Relaxed structures from a DFT study of the hcp Ru(0001) / C11b WSi2(110) junction

They can include metastable forms and reference structures, such as a clean host or a free molecule. Learned potentials proposed many of the starting structures, and made any amorphous part.

The stack (15 Ru, 10 Si and 5 W atoms), relaxed in r2SCAN under constraints:
30
Lattice="4.6129 0 0 -2.3064 3.9791 0 0 0 33" pbc="T T F"
Ru 3.076 0 6.5
Ru 0.77 1.326 6.5
Ru -1.537 2.653 6.5
Ru 4.612 0 8.651
Ru 2.306 1.326 8.651
Ru -0.001 2.653 8.651
Ru 0.775 1.328 10.777
Ru -1.532 2.649 10.817
Ru 0.77 3.977 10.778
Ru 2.316 1.319 12.942
Ru 0.004 2.642 12.932
Ru -2.299 3.97 12.941
Ru 3.084 0.021 15.016
Ru 0.749 1.336 15.017
Ru 3.064 2.665 15.403
Si 1.828 1.98 17.282
Si -0.299 3.343 17.278
W -0.389 0.674 17.36
Si -0.39 1.989 19.549
Si 1.924 3.331 19.549
W 1.92 0.672 19.555
W -0.384 0.668 21.813
Si 1.922 1.979 21.811
Si -0.383 3.338 21.811
W 1.925 0.667 24.064
Si -0.381 1.976 24.064
Si 1.925 3.337 24.064
W -0.381 0.667 26.322
Si 1.925 1.976 26.322
Si -0.381 3.337 26.322

The stack (15 Ru, 10 Si and 5 W atoms), relaxed in r2SCAN under constraints:
30
Lattice="4.6129 0 0 -2.3064 3.9791 0 0 0 33" pbc="T T F"
Ru 3.076 0 6.5
Ru 0.77 1.326 6.5
Ru -1.537 2.653 6.5
Ru 4.612 0 8.651
Ru 2.306 1.326 8.651
Ru -0.001 2.653 8.651
Ru 3.082 0.002 10.816
Ru 0.774 1.324 10.778
Ru -1.538 2.653 10.778
Ru 0.004 0.002 12.942
Ru 2.316 1.325 12.933
Ru 0.006 2.656 12.942
Ru 0.749 1.311 15.022
Ru 3.083 2.616 15.019
Ru 0.766 3.95 15.403
Si 1.857 0.699 17.263
Si 1.979 3.222 17.262
W -0.392 1.958 17.375
Si 3.023 1.306 19.494
Si 0.813 2.609 19.496
W -1.541 3.946 19.502
Si 0.764 1.279 21.73
Si 3.07 2.636 21.729
W 0.763 3.947 21.713
Si 3.07 1.277 23.978
Si 0.763 2.638 23.978
W -1.543 3.947 23.978
Si 0.763 1.277 26.235
Si 3.07 2.638 26.235
W 0.763 3.947 26.235

The stack (15 Ru, 10 Si and 5 W atoms), relaxed in r2SCAN under constraints:
30
Lattice="4.6129 0 0 -2.3064 3.9791 0 0 0 33" pbc="T T F"
Ru 3.076 0 6.5
Ru 0.77 1.326 6.5
Ru -1.537 2.653 6.5
Ru 4.612 0 8.651
Ru 2.306 1.326 8.651
Ru -0.001 2.653 8.651
Ru 3.077 0.001 10.802
Ru 0.77 1.325 10.802
Ru -1.536 2.653 10.804
Ru 4.61 0.002 12.946
Ru 2.303 1.324 12.945
Ru 0.004 2.652 12.939
Ru 0.752 1.357 15.084
Ru -1.526 2.653 15.082
Ru 0.752 3.951 15.082
Si 4.54 0.001 17.171
Si 2.234 1.337 17.172
W -0.113 2.66 17.373
Si 2.213 0.004 19.523
Si -0.094 1.336 19.523
W 2.215 2.659 19.529
Si 2.207 1.349 21.775
W -0.101 2.66 21.786
Si 2.207 3.97 21.775
Si -0.102 1.351 24.034
W 2.205 2.66 24.034
Si -0.102 3.969 24.034
Si 2.205 1.351 26.292
W -0.102 2.66 26.292
Si 2.205 3.969 26.292

The stack (15 Ru, 10 Si and 5 W atoms), relaxed in r2SCAN under constraints:
30
Lattice="4.6129 0 0 -2.3064 3.9791 0 0 0 33" pbc="T T F"
Ru 3.076 0 6.5
Ru 0.77 1.326 6.5
Ru -1.537 2.653 6.5
Ru 4.612 0 8.651
Ru 2.306 1.326 8.651
Ru -0.001 2.653 8.651
Ru 3.079 0.001 10.798
Ru 0.774 1.326 10.799
Ru -1.531 2.652 10.801
Ru 2.314 1.328 12.943
Ru 0.005 2.656 12.947
Ru 2.309 3.974 12.935
Ru 3.111 0.004 15.081
Ru 0.772 1.325 15.071
Ru -1.551 2.687 15.099
Si 2.315 1.43 17.133
Si 0.008 2.757 17.128
W 0.028 0.159 17.389
Si 3.402 0.785 19.439
W 1.174 2.125 19.428
Si -1.059 3.46 19.438
Si 1.164 0.809 21.659
W -1.139 2.122 21.65
Si 1.172 3.435 21.657
Si 3.475 0.812 23.911
W 1.169 2.121 23.911
Si -1.138 3.43 23.911
Si 1.169 0.812 26.169
W -1.138 2.121 26.169
Si 1.169 3.43 26.169

One of the parted halves (15 Ru atoms), relaxed in r2SCAN with the first 6 atoms held:
15
Lattice="4.6129 0 0 -2.3064 3.9791 0 0 0 33" pbc="T T F"
Ru 3.076 0 6.5
Ru 0.77 1.326 6.5
Ru -1.537 2.653 6.5
Ru 4.612 0 8.651
Ru 2.306 1.326 8.651
Ru -0.001 2.653 8.651
Ru 3.079 0 10.801
Ru 0.772 1.327 10.801
Ru -1.534 2.653 10.801
Ru 0 0 12.967
Ru 2.307 1.327 12.967
Ru 0 2.653 12.967
Ru 3.079 0.001 15.044
Ru 0.772 1.328 15.043
Ru -1.534 2.654 15.043

One of the parted halves (10 Si and 5 W atoms), relaxed in r2SCAN with the first 6 atoms held:
15
Lattice="4.6129 0 0 -2.3064 3.9791 0 0 0 33" pbc="T T F"
W 1.925 0.667 24.064
Si -0.381 1.976 24.064
Si 1.925 3.337 24.064
W -0.381 0.667 26.322
Si 1.925 1.976 26.322
Si -0.381 3.337 26.322
Si 1.924 1.935 17.266
Si -0.385 3.378 17.266
W -0.384 0.665 17.419
Si -0.383 1.979 19.531
Si 1.923 3.333 19.531
W 1.923 0.667 19.586
W -0.382 0.667 21.821
Si 1.925 1.986 21.807
Si -0.383 3.327 21.807
